Relaxed crystal structures

Sr3AgSn3 (C2/m), relaxed in r2SCAN:
{"group": "C2/m", "cell": {"a": 11.876, "b": 4.959, "c": 16.079, "beta": 110.45}, "sites": [["Sr", "4i", 0.047, 0, 0.3865], ["Sr", "4i", 0.0977, 0, 0.9201], ["Sr", "4i", 0.2453, 0, 0.2305], ["Ag", "4i", 0.249, 0, 0.6073], ["Sn", "4i", 0.3697, 0, 0.4564], ["Sn", "4i", 0.3877, 0, 0.9239], ["Sn", "4i", 0.4611, 0, 0.7663]]}

ScAg2Sn (P4/mmm), relaxed in r2SCAN:
{"group": "P4/mmm", "cell": {"a": 4.241, "c": 4.421}, "sites": [["Sc", "1a", 0, 0, 0], ["Sn", "1c", 0.5, 0.5, 0], ["Ag", "2e", 0, 0.5, 0.5]]}

La3AgSn3 (C2/m), relaxed in PBEsol:
{"group": "C2/m", "cell": {"a": 11.653, "b": 4.74, "c": 15.337, "beta": 109.75}, "sites": [["La", "4i", 0.0349, 0, 0.3836], ["La", "4i", 0.0977, 0, 0.9217], ["La", "4i", 0.2418, 0, 0.2266], ["Ag", "4i", 0.2604, 0, 0.6059], ["Sn", "4i", 0.3644, 0, 0.454], ["Sn", "4i", 0.3764, 0, 0.925], ["Sn", "4i", 0.4697, 0, 0.7664]]}

Sr3AgSn3 (C2/m), relaxed in PBEsol:
{"group": "C2/m", "cell": {"a": 11.723, "b": 4.893, "c": 15.837, "beta": 110.24}, "sites": [["Sr", "4i", 0.0421, 0, 0.3856], ["Sr", "4i", 0.098, 0, 0.9199], ["Sr", "4i", 0.2443, 0, 0.2311], ["Ag", "4i", 0.2517, 0, 0.6056], ["Sn", "4i", 0.3667, 0, 0.4581], ["Sn", "4i", 0.387, 0, 0.9238], ["Sn", "4i", 0.4619, 0, 0.7649]]}

Ca2AgSn2 (C2/m), relaxed in r2SCAN:
{"group": "C2/m", "cell": {"a": 11.369, "b": 4.74, "c": 11.274, "beta": 117.15}, "sites": [["Ca", "4i", 0.016, 0, 0.3334], ["Ca", "4i", 0.1821, 0, 0.1056], ["Ag", "4i", 0.2785, 0, 0.6554], ["Sn", "4i", 0.358, 0, 0.434], ["Sn", "4i", 0.475, 0, 0.1161]]}

AgSn2As3 (Cc), relaxed in r2SCAN:
{"group": "Cc", "cell": {"a": 7.376, "b": 12.898, "c": 7.403, "beta": 108.92}, "sites": [["Ag", "4a", 0, 0.0836, 0], ["Sn", "4a", 0.0042, 0.2503, 0.5106], ["Sn", "4a", 0.0264, 0.418, 0.0126], ["As", "4a", 0.3734, 0.0806, 0.1322], ["As", "4a", 0.3876, 0.2509, 0.6284], ["As", "4a", 0.3969, 0.4189, 0.1368]]}

AgSn2Sb3 (Immm), relaxed in r2SCAN:
{"group": "Immm", "cell": {"a": 4.287, "b": 12.57, "c": 6.015}, "sites": [["Ag", "2a", 0, 0, 0], ["Sn", "4g", 0, 0.3263, 0], ["Sb", "2c", 0.5, 0.5, 0], ["Sb", "4h", 0, 0.346, 0.5]]}
